Relaxed crystal structures

LaCuS2 (R-3m), relaxed in r2SCAN+rVV10:
{"group": "R-3m", "cell": {"a": 4.393, "c": 20.964}, "sites": [["Cu", "3a", 0, 0, 0], ["La", "3b", 0, 0, 0.5], ["S", "6c", 0, 0, 0.1004]]}

LiLaS2 (R-3m), relaxed in r2SCAN+rVV10:
{"group": "R-3m", "cell": {"a": 4.333, "c": 22.277}, "sites": [["Li", "3a", 0, 0, 0], ["La", "3b", 0, 0, 0.5], ["S", "6c", 0, 0, 0.1012]]}
